Relaxed structures: I-42d MgSiAs2(100) on I-42d CuInSe2(103)

2 cells of MgSiAs2(100) on 2 of CuInSe2(103), with [010] along [010]; the film is strained by −1.9% and −2.1% in the plane and +1.9% along its normal. The learned potential PET-MAD placed the film on the substrate, for up to three pairs of terminations. DFT then relaxed up to 6 Å on each side of the interface, with the rest of the substrate held and the rest of the film rigid, and the same atoms of each slab alone.

The interface (64 As, 28 Cu, 28 In, 32 Mg, 56 Se and 32 Si atoms), relaxed in r2SCAN+rVV10:
240
Lattice="5.7861 0 0 0 20.8847 0 0 0 60.48" pbc="T T F"
Se 1.65 6.345 6.871
Se 4.543 16.787 6.871
Se 1.608 2.144 7.695
Se 4.501 12.586 7.695
In 0.486 4.49 7.93
In 3.379 14.932 7.93
Se 4.296 8.426 8.598
Se 1.403 18.868 8.598
In 0.384 0.287 8.924
In 3.277 10.73 8.924
Cu 2.697 6.506 8.97
Cu 5.59 16.948 8.97
Se 4.181 4.542 9.488
Se 1.288 14.984 9.488
Cu 2.765 2.543 9.77
Cu 5.658 12.985 9.77
Se 4.184 0.664 10.479
Se 1.291 11.106 10.479
In 5.771 8.8 10.688
In 2.878 19.242 10.688
Se 1.637 6.852 11.134
Se 4.53 17.294 11.134
In 5.75 4.88 11.54
In 2.857 15.322 11.54
Se 1.446 2.746 11.815
Se 4.339 13.188 11.815
Cu 5.784 0.86 12.291
Cu 2.89 11.302 12.291
Se 4.165 9.291 12.734
Se 1.272 19.734 12.734
Cu 2.893 7.282 13.136
Cu 0 17.724 13.136
Se 4.34 5.418 13.635
Se 1.446 15.86 13.635
In 2.893 3.263 13.94
In 0 13.705 13.94
Se 4.514 1.254 14.343
Se 1.621 11.696 14.343
In 0 9.687 14.745
In 2.893 20.129 14.745
Se 1.446 7.532 15.05
Se 4.34 17.974 15.05
Cu 0 5.668 15.549
Cu 2.893 16.11 15.549
Se 1.272 3.658 15.951
Se 4.165 14.1 15.951
Cu 0 1.649 16.354
Cu 2.893 12.091 16.354
Se 4.34 10.227 16.853
Se 1.446 20.669 16.853
In 2.893 8.072 17.158
In 0 18.514 17.158
Se 4.514 6.063 17.56
Se 1.621 16.505 17.56
In 2.893 4.053 17.962
In 0 14.495 17.962
Se 4.34 1.898 18.267
Se 1.446 12.341 18.267
Cu 2.893 0.034 18.767
Cu 0 10.477 18.767
Se 1.272 8.467 19.169
Se 4.165 18.909 19.169
Cu 0 6.458 19.571
Cu 2.893 16.9 19.571
Se 1.446 4.593 20.07
Se 4.34 15.036 20.07
In 0 2.439 20.375
In 2.893 12.881 20.375
Se 1.621 0.429 20.777
Se 4.514 10.872 20.777
In 2.893 8.862 21.18
In 0 19.305 21.18
Se 4.34 6.707 21.485
Se 1.446 17.15 21.485
Cu 2.893 4.843 21.984
Cu 0 15.286 21.984
Se 4.165 2.834 22.386
Se 1.272 13.276 22.386
Cu 2.893 0.824 22.788
Cu 0 11.267 22.788
Se 1.446 9.402 23.288
Se 4.34 19.845 23.288
In 0 7.248 23.593
In 2.893 17.69 23.593
Se 4.489 15.67 23.948
Se 1.617 5.226 23.957
In 0.057 3.175 24.364
In 2.89 13.656 24.379
Se 1.511 1.036 24.747
Se 4.271 11.481 24.688
Cu 0.085 20.024 25.134
Cu 2.764 9.676 25.31
Se 4.161 7.688 25.577
Se 1.32 18.033 25.663
Cu 2.994 5.63 25.877
Cu 5.783 16.026 25.91
Se 4.359 3.72 26.439
Se 1.386 14.146 26.445
In 5.586 12.111 26.839
In 2.941 1.561 26.895
Se 4.627 20.453 27.165
Se 1.381 10.066 27.265
In 5.782 7.802 27.642
In 2.938 18.48 27.716
Cu 0.403 3.883 27.842
Se 1.688 5.832 27.845
Se 4.308 16.233 27.856
Cu 2.14 15.377 28.37
Se 4.165 12.539 28.976
Se 1.694 2.343 29.083
Cu 2.957 10.487 29.054
Cu 5.496 20.602 29.393
As 4.615 6.717 29.732
As 0.251 15.79 29.7
As 1.822 19.431 29.852
Mg 2.809 4.606 29.953
As 2.711 8.317 30.09
Mg 3.801 14.668 30.725
Mg 0.087 11.65 30.892
Si 0.781 17.638 31.04
Si 3.843 20.352 30.978
Mg 0.44 1.484 31.229
Si 0.655 7.236 31.293
Si 4.098 9.743 31.403
As 1.91 5.5 32.262
As 2.394 11.128 32.312
As 2.054 16.046 32.29
As 4.906 18.677 32.277
As 2.402 0.466 32.559
As 4.822 3.219 32.56
As 5.089 13.485 32.673
As 5.209 8.319 32.907
Si 0.63 4.324 33.885
Si 0.74 14.849 33.902
Si 3.599 1.833 33.998
Mg 3.464 6.77 33.963
Si 3.598 12.276 33.988
Mg 3.558 17.344 33.992
Mg 0.685 19.96 33.958
Mg 0.995 9.877 34.081
As 2.118 3.124 35.24
As 2.157 13.582 35.249
As 4.875 0.465 35.457
As 5.273 5.689 35.457
As 4.875 10.907 35.457
As 5.273 16.131 35.457
As 2.184 8.298 35.681
As 2.184 18.741 35.681
Mg 0.735 1.783 36.96
Mg 3.63 4.37 36.961
Si 0.737 6.986 36.961
Si 3.627 9.612 36.963
Mg 0.735 12.225 36.96
Mg 3.63 14.813 36.961
Si 0.737 17.428 36.961
Si 3.627 20.054 36.963
As 5.074 8.297 38.239
As 5.074 18.739 38.239
As 2.38 0.468 38.464
As 1.982 5.686 38.464
As 2.38 10.91 38.464
As 1.982 16.128 38.464
As 5.077 3.077 38.689
As 5.077 13.519 38.689
Si 3.63 1.765 39.968
Si 0.735 4.391 39.971
Mg 3.628 7.004 39.967
Mg 0.736 9.591 39.968
Si 3.63 12.207 39.968
Si 0.735 14.833 39.971
Mg 3.628 17.446 39.967
Mg 0.736 20.034 39.968
As 2.181 3.076 41.246
As 2.181 13.518 41.246
As 4.875 0.465 41.471
As 5.273 5.689 41.472
As 4.875 10.907 41.471
As 5.273 16.131 41.472
As 2.184 8.298 41.696
As 2.184 18.741 41.696
Mg 0.735 1.783 42.975
Mg 3.63 4.37 42.976
Si 0.737 6.986 42.975
Si 3.627 9.612 42.978
Mg 0.735 12.225 42.975
Mg 3.63 14.813 42.976
Si 0.737 17.428 42.975
Si 3.627 20.054 42.978
As 5.074 8.297 44.253
As 5.074 18.739 44.253
As 2.38 0.468 44.479
As 1.982 5.686 44.478
As 2.38 10.91 44.479
As 1.982 16.128 44.478
As 5.077 3.077 44.703
As 5.077 13.519 44.703
Si 3.63 1.765 45.982
Si 0.735 4.391 45.985
Mg 3.628 7.004 45.982
Mg 0.736 9.591 45.983
Si 3.63 12.207 45.982
Si 0.735 14.833 45.985
Mg 3.628 17.446 45.982
Mg 0.736 20.034 45.983
As 2.181 3.076 47.26
As 2.181 13.518 47.26
As 4.875 0.465 47.486
As 5.273 5.689 47.486
As 4.875 10.907 47.486
As 5.273 16.131 47.486
As 2.184 8.298 47.71
As 2.184 18.741 47.71
Mg 3.461 4.516 48.873
Mg 3.461 14.958 48.873
Mg 0.789 1.75 49.011
Si 0.769 6.992 49.015
Si 3.617 9.598 49.001
Mg 0.789 12.193 49.011
Si 0.769 17.434 49.015
Si 3.617 20.04 49.001
As 5.061 8.267 50.309
As 5.061 18.709 50.309
As 4.877 3.143 50.442
As 4.877 13.585 50.442
As 2.466 0.394 50.616
As 1.888 5.673 50.614
As 2.466 10.837 50.616
As 1.888 16.115 50.614
Mg 4.199 6.181 51.652
Mg 4.199 16.624 51.652
Mg 0.325 10.134 51.789
Mg 0.325 20.576 51.789
Si 3.605 1.963 52.017
Si 0.346 4.44 51.956
Si 3.605 12.405 52.017
Si 0.346 14.882 51.956
As 1.574 2.911 53.342
As 1.574 13.353 53.342
As 5.36 1.336 53.622
As 5.36 11.778 53.622

The strained slab of I-42d MgSiAs2(100) alone (64 As, 32 Mg and 32 Si atoms), relaxed in r2SCAN+rVV10:
128
Lattice="5.7861 0 0 0 20.8847 0 0 0 38.4" pbc="T T F"
As 4.781 6.579 7.079
As 4.779 17.022 7.082
As 2.788 8.13 7.359
As 2.787 18.574 7.362
Si 0.743 7.196 8.689
Si 4.017 9.714 8.723
Si 0.742 17.637 8.689
Si 4.018 20.159 8.723
Mg 4.015 4.899 8.873
Mg 4.014 15.341 8.874
Mg 0.186 0.998 8.967
Mg 0.185 11.438 8.967
As 2.457 0.487 10.073
As 1.905 5.64 10.075
As 2.456 10.928 10.073
As 1.905 16.082 10.076
As 5.245 8.396 10.232
As 5.245 18.839 10.232
As 5.099 3.056 10.361
As 5.098 13.497 10.362
Si 3.593 1.794 11.655
Si 0.748 4.385 11.679
Mg 3.579 7 11.654
Si 3.592 12.236 11.655
Si 0.748 14.827 11.679
Mg 3.579 17.442 11.654
Mg 0.9 9.757 11.791
Mg 0.9 20.199 11.79
As 2.18 3.087 12.967
As 2.18 13.53 12.967
As 4.869 0.48 13.186
As 5.267 5.705 13.187
As 4.869 10.923 13.186
As 5.267 16.147 13.187
As 2.177 8.314 13.411
As 2.177 18.756 13.411
Mg 0.729 1.798 14.69
Mg 3.623 4.386 14.691
Si 0.731 7.001 14.69
Si 3.621 9.628 14.693
Mg 0.729 12.241 14.69
Mg 3.623 14.828 14.691
Si 0.731 17.444 14.69
Si 3.621 20.07 14.693
As 5.068 8.313 15.969
As 5.068 18.755 15.969
As 2.374 0.483 16.194
As 1.976 5.701 16.194
As 2.374 10.926 16.194
As 1.976 16.144 16.194
As 5.071 3.092 16.418
As 5.071 13.535 16.418
Si 3.624 1.78 17.698
Si 0.728 4.406 17.7
Mg 3.622 7.019 17.697
Mg 0.73 9.607 17.698
Si 3.624 12.223 17.698
Si 0.728 14.849 17.7
Mg 3.622 17.462 17.697
Mg 0.73 20.049 17.698
As 2.175 3.092 18.976
As 2.175 13.534 18.976
As 4.869 0.48 19.201
As 5.267 5.705 19.201
As 4.869 10.923 19.201
As 5.267 16.147 19.201
As 2.177 8.314 19.426
As 2.177 18.756 19.426
Mg 0.729 1.798 20.704
Mg 3.623 4.386 20.706
Si 0.731 7.001 20.705
Si 3.621 9.628 20.707
Mg 0.729 12.241 20.704
Mg 3.623 14.828 20.706
Si 0.731 17.444 20.705
Si 3.621 20.07 20.707
As 5.068 8.313 21.983
As 5.068 18.755 21.983
As 2.374 0.483 22.209
As 1.976 5.701 22.208
As 2.374 10.926 22.209
As 1.976 16.144 22.208
As 5.071 3.092 22.433
As 5.071 13.535 22.433
Si 3.624 1.78 23.712
Si 0.728 4.406 23.715
Mg 3.622 7.019 23.712
Mg 0.73 9.607 23.713
Si 3.624 12.223 23.712
Si 0.728 14.849 23.715
Mg 3.622 17.462 23.712
Mg 0.73 20.049 23.713
As 2.175 3.092 24.99
As 2.175 13.534 24.99
As 4.869 0.48 25.215
As 5.267 5.705 25.216
As 4.869 10.923 25.215
As 5.267 16.147 25.216
As 2.177 8.314 25.44
As 2.177 18.756 25.44
Mg 3.455 4.531 26.603
Mg 3.455 14.974 26.603
Mg 0.783 1.766 26.741
Si 0.763 7.008 26.744
Si 3.611 9.613 26.731
Mg 0.783 12.208 26.741
Si 0.763 17.45 26.744
Si 3.611 20.055 26.731
As 5.054 8.283 28.039
As 5.054 18.725 28.039
As 4.871 3.158 28.172
As 4.871 13.6 28.172
As 2.46 0.41 28.346
As 1.882 5.689 28.343
As 2.46 10.852 28.346
As 1.882 16.131 28.343
Mg 4.193 6.197 29.382
Mg 4.193 16.639 29.382
Mg 0.319 10.149 29.518
Mg 0.319 20.592 29.518
Si 3.599 1.978 29.746
Si 0.34 4.455 29.686
Si 3.599 12.421 29.746
Si 0.34 14.898 29.686
As 1.568 2.926 31.072
As 1.568 13.369 31.072
As 5.354 1.351 31.352
As 5.354 11.793 31.352

The interface (64 As, 28 Cu, 28 In, 32 Mg, 56 Se and 32 Si atoms), relaxed in r2SCAN+rVV10:
240
Lattice="5.7861 0 0 0 20.8847 0 0 0 60.48" pbc="T T F"
Se 4.511 4.413 6.933
Se 1.618 14.855 6.933
Se 4.524 0.731 7.728
Se 1.631 11.174 7.728
Cu 2.993 5.796 7.797
Cu 0.1 16.239 7.797
Cu 3.322 2.751 8.143
Cu 0.429 13.194 8.143
In 0.45 9.316 8.872
In 3.343 19.758 8.872
Se 1.503 6.925 9.049
Se 4.396 17.367 9.049
In 5.68 4.821 9.17
In 2.787 15.263 9.17
Se 1.427 2.701 9.575
Se 4.32 13.143 9.575
Cu 5.545 0.83 9.881
Cu 2.652 11.273 9.881
Se 4.167 9.345 10.441
Se 1.274 19.787 10.441
Cu 2.996 7.281 10.932
Cu 0.103 17.723 10.932
Se 4.365 5.368 11.384
Se 1.472 15.81 11.384
In 2.863 3.25 11.669
In 5.756 13.693 11.669
Se 4.518 1.246 12.055
Se 1.625 11.688 12.055
In 0 9.687 12.491
In 2.893 20.129 12.491
Se 1.446 7.532 12.796
Se 4.34 17.974 12.796
Cu 0 5.668 13.295
Cu 2.893 16.11 13.295
Se 1.272 3.658 13.697
Se 4.165 14.1 13.697
Cu 0 1.649 14.099
Cu 2.893 12.091 14.099
Se 4.34 10.227 14.599
Se 1.446 20.669 14.599
In 2.893 8.072 14.904
In 0 18.514 14.904
Se 4.514 6.063 15.306
Se 1.621 16.505 15.306
In 2.893 4.053 15.708
In 0 14.495 15.708
Se 4.34 1.898 16.013
Se 1.446 12.341 16.013
Cu 2.893 0.034 16.512
Cu 0 10.477 16.512
Se 1.272 8.467 16.915
Se 4.165 18.909 16.915
Cu 0 6.458 17.317
Cu 2.893 16.9 17.317
Se 1.446 4.593 17.816
Se 4.34 15.036 17.816
In 0 2.439 18.121
In 2.893 12.881 18.121
Se 1.621 0.429 18.523
Se 4.514 10.872 18.523
In 2.893 8.862 18.925
In 0 19.305 18.925
Se 4.34 6.707 19.23
Se 1.446 17.15 19.23
Cu 2.893 4.843 19.73
Cu 0 15.286 19.73
Se 4.165 2.834 20.132
Se 1.272 13.276 20.132
Cu 2.893 0.824 20.534
Cu 0 11.267 20.534
Se 1.446 9.402 21.034
Se 4.34 19.845 21.034
In 0 7.248 21.339
In 2.893 17.69 21.339
Se 1.621 5.238 21.741
Se 4.514 15.681 21.741
In 0 3.229 22.143
In 2.893 13.671 22.143
Se 1.446 1.074 22.448
Se 4.34 11.517 22.448
Cu 2.893 9.652 22.947
Cu 0 20.095 22.947
Se 4.165 7.643 23.349
Se 1.272 18.085 23.349
Cu 0.058 16.077 23.689
Cu 2.861 5.664 23.776
Se 4.281 3.757 24.208
Se 1.429 14.178 24.225
In 2.874 1.577 24.62
In 5.75 12.043 24.556
Se 4.419 20.375 24.837
Se 1.553 10.034 24.935
In 5.767 7.965 25.414
In 2.835 18.366 25.432
Se 4.44 16.316 25.603
Se 1.513 5.874 25.748
Cu 3.053 14.428 25.941
Cu 5.782 3.989 26.03
Se 1.14 1.955 26.494
Se 4.227 12.446 26.635
Cu 5.779 20.776 26.757
Cu 2.733 10.56 26.947
Se 3.985 8.541 27.308
Se 1.222 18.795 27.475
Se 4.962 4.931 28.047
Se 1.857 14.879 27.98
In 5.486 16.686 28.039
In 2.726 6.299 28.128
Se 4.133 0.098 28.373
In 0.123 12.966 28.641
In 2.297 1.981 28.888
Se 1.196 10.616 28.871
Mg 2.803 19.163 29.54
Mg 4.641 9.374 29.6
Si 3.585 15.536 29.595
Si 4.038 3.724 29.764
As 5.745 2.471 30.746
As 4.707 13.835 30.725
As 2.667 5.482 30.787
As 2.482 10.305 30.93
As 2.15 16.763 30.932
As 2.168 0.225 31.133
As 5.669 7.706 31.183
As 4.978 18.83 31.219
Mg 0.862 4.281 32.335
Mg 0.77 14.942 32.321
Mg 3.866 1.721 32.438
Si 3.862 6.841 32.377
Mg 3.648 12.157 32.432
Si 0.974 9.302 32.477
Si 3.63 17.518 32.591
Si 0.734 20.007 32.56
As 2.45 8.088 33.775
As 5.434 10.785 33.839
As 5.007 5.508 33.928
As 2.163 18.733 33.881
As 4.909 16.085 33.956
As 5.313 0.399 34.057
As 2.207 13.496 34.135
As 2.289 2.998 34.151
Si 0.83 1.668 35.465
Si 3.721 4.294 35.462
Mg 0.828 6.91 35.463
Mg 3.723 9.497 35.462
Si 0.83 12.11 35.465
Si 3.721 14.736 35.462
Mg 0.828 17.352 35.463
Mg 3.723 19.939 35.462
As 5.169 2.983 36.74
As 5.169 13.425 36.74
As 2.078 0.37 36.966
As 2.475 5.594 36.965
As 2.078 10.812 36.966
As 2.475 16.036 36.965
As 5.167 8.203 37.19
As 5.167 18.645 37.19
Mg 3.721 1.688 38.47
Mg 0.83 4.276 38.469
Si 3.723 6.889 38.472
Si 0.828 9.515 38.469
Mg 3.721 12.131 38.47
Mg 0.83 14.718 38.469
Si 3.723 17.331 38.472
Si 0.828 19.957 38.469
As 2.276 8.204 39.747
As 2.276 18.646 39.747
As 5.369 0.373 39.973
As 4.971 5.591 39.973
As 5.369 10.815 39.973
As 4.971 16.033 39.973
As 2.274 2.982 40.197
As 2.274 13.424 40.197
Si 0.83 1.668 41.479
Si 3.721 4.294 41.477
Mg 0.828 6.91 41.477
Mg 3.723 9.497 41.476
Si 0.83 12.11 41.479
Si 3.721 14.736 41.477
Mg 0.828 17.352 41.477
Mg 3.723 19.939 41.476
As 5.169 2.983 42.755
As 5.169 13.425 42.755
As 2.078 0.37 42.98
As 2.475 5.594 42.98
As 2.078 10.812 42.98
As 2.475 16.036 42.98
As 5.167 8.203 43.205
As 5.167 18.645 43.205
Mg 3.721 1.688 44.484
Mg 0.83 4.276 44.483
Si 3.723 6.889 44.487
Si 0.828 9.515 44.484
Mg 3.721 12.131 44.484
Mg 0.83 14.718 44.483
Si 3.723 17.331 44.487
Si 0.828 19.957 44.484
As 2.276 8.204 45.762
As 2.276 18.646 45.762
As 5.369 0.373 45.987
As 4.971 5.591 45.988
As 5.369 10.815 45.987
As 4.971 16.033 45.988
As 2.274 2.982 46.212
As 2.274 13.424 46.212
Si 0.83 1.668 47.494
Si 3.721 4.294 47.491
Mg 0.828 6.91 47.492
Mg 3.723 9.497 47.491
Si 0.83 12.11 47.494
Si 3.721 14.736 47.491
Mg 0.828 17.352 47.492
Mg 3.723 19.939 47.491
As 5.164 2.98 48.78
As 5.164 13.423 48.78
As 2.164 0.432 48.926
As 2.164 10.874 48.926
As 2.437 5.584 49.02
As 2.437 16.026 49.02
As 5.186 8.185 49.258
As 5.186 18.627 49.258
Si 0.934 9.573 50.387
Si 0.934 20.015 50.387
Mg 3.663 1.791 50.592
Mg 0.66 4.351 50.575
Si 3.713 6.83 50.574
Mg 3.663 12.233 50.592
Mg 0.66 14.793 50.575
Si 3.713 17.272 50.574
As 2.505 8.516 51.844
As 2.505 18.959 51.844
As 5.646 0.576 51.957
As 5.646 11.018 51.957
As 4.563 5.311 52.139
As 4.563 15.754 52.139
As 1.613 2.383 52.188
Mg 0.367 7.215 52.156
As 1.613 12.825 52.188
Mg 0.367 17.657 52.156
Si 1.627 0.579 53.599
Si 1.627 11.021 53.599

The strained slab of I-42d MgSiAs2(100) alone (64 As, 32 Mg and 32 Si atoms), relaxed in r2SCAN+rVV10:
128
Lattice="5.7861 0 0 0 20.8847 0 0 0 38.4" pbc="T T F"
Mg 3.193 8.803 7.561
Mg 3.179 19.232 7.556
As 5.399 2.909 7.721
As 5.401 13.366 7.732
As 1.877 0.437 7.986
Si 4.14 4.626 8.049
As 1.881 10.883 7.99
As 2.369 6.023 8.122
Si 4.159 15.088 8.101
As 2.369 16.466 8.124
As 5.406 7.938 8.465
As 5.397 18.38 8.472
Mg 3.69 1.596 9.507
Mg 3.7 12.037 9.508
Mg 0.882 4.287 9.637
Si 0.906 9.585 9.641
Mg 0.896 14.731 9.644
Si 0.897 20.033 9.64
Si 3.765 6.989 9.854
Si 3.749 17.443 9.86
As 2.252 8.262 11.056
As 2.241 18.716 11.062
As 5.356 0.391 11.156
As 4.987 5.546 11.202
As 5.362 10.827 11.158
As 4.979 15.993 11.194
As 2.316 2.95 11.374
As 2.32 13.388 11.377
Si 0.845 1.652 12.695
Si 3.736 4.278 12.692
Mg 0.843 6.893 12.693
Mg 3.738 9.481 12.692
Si 0.845 12.094 12.695
Si 3.736 14.72 12.692
Mg 0.843 17.336 12.693
Mg 3.738 19.923 12.692
As 5.184 2.966 13.97
As 5.184 13.409 13.97
As 2.093 0.353 14.196
As 2.49 5.578 14.196
As 2.093 10.796 14.196
As 2.49 16.02 14.196
As 5.182 8.187 14.42
As 5.182 18.629 14.42
Mg 3.736 1.672 15.7
Mg 0.845 4.26 15.699
Si 3.738 6.873 15.702
Si 0.843 9.499 15.7
Mg 3.736 12.115 15.7
Mg 0.845 14.702 15.699
Si 3.738 17.315 15.702
Si 0.843 19.941 15.7
As 2.291 8.188 16.978
As 2.291 18.63 16.978
As 5.383 0.357 17.203
As 4.986 5.575 17.203
As 5.383 10.799 17.203
As 4.986 16.017 17.203
As 2.289 2.966 17.427
As 2.289 13.408 17.427
Si 0.845 1.652 18.709
Si 3.736 4.278 18.707
Mg 0.843 6.893 18.707
Mg 3.738 9.481 18.706
Si 0.845 12.094 18.709
Si 3.736 14.72 18.707
Mg 0.843 17.336 18.707
Mg 3.738 19.923 18.706
As 5.184 2.966 19.985
As 5.184 13.409 19.985
As 2.093 0.353 20.21
As 2.49 5.578 20.21
As 2.093 10.796 20.21
As 2.49 16.02 20.21
As 5.182 8.187 20.435
As 5.182 18.629 20.435
Mg 3.736 1.672 21.715
Mg 0.845 4.26 21.713
Si 3.738 6.873 21.717
Si 0.843 9.499 21.714
Mg 3.736 12.115 21.715
Mg 0.845 14.702 21.713
Si 3.738 17.315 21.717
Si 0.843 19.941 21.714
As 2.291 8.188 22.992
As 2.291 18.63 22.992
As 5.383 0.357 23.217
As 4.986 5.575 23.218
As 5.383 10.799 23.217
As 4.986 16.017 23.218
As 2.289 2.966 23.442
As 2.289 13.408 23.442
Si 0.845 1.652 24.724
Si 3.736 4.278 24.721
Mg 0.843 6.893 24.722
Mg 3.738 9.481 24.721
Si 0.845 12.094 24.724
Si 3.736 14.72 24.721
Mg 0.843 17.336 24.722
Mg 3.738 19.923 24.721
As 5.179 2.964 26.01
As 5.179 13.406 26.01
As 2.179 0.416 26.156
As 2.179 10.858 26.156
As 2.451 5.567 26.251
As 2.451 16.01 26.251
As 5.201 8.169 26.488
As 5.201 18.611 26.488
Si 0.949 9.556 27.617
Si 0.949 19.999 27.617
Mg 3.678 1.775 27.822
Mg 0.675 4.335 27.805
Si 3.728 6.814 27.805
Mg 3.678 12.217 27.822
Mg 0.675 14.777 27.805
Si 3.728 17.256 27.805
As 2.52 8.5 29.074
As 2.52 18.942 29.074
As 5.662 0.559 29.187
As 5.662 11.002 29.187
As 1.628 2.367 29.418
As 4.578 5.295 29.369
Mg 0.383 7.198 29.387
As 1.628 12.809 29.418
As 4.578 15.737 29.369
Mg 0.383 17.641 29.387
Si 1.642 0.562 30.829
Si 1.642 11.005 30.829
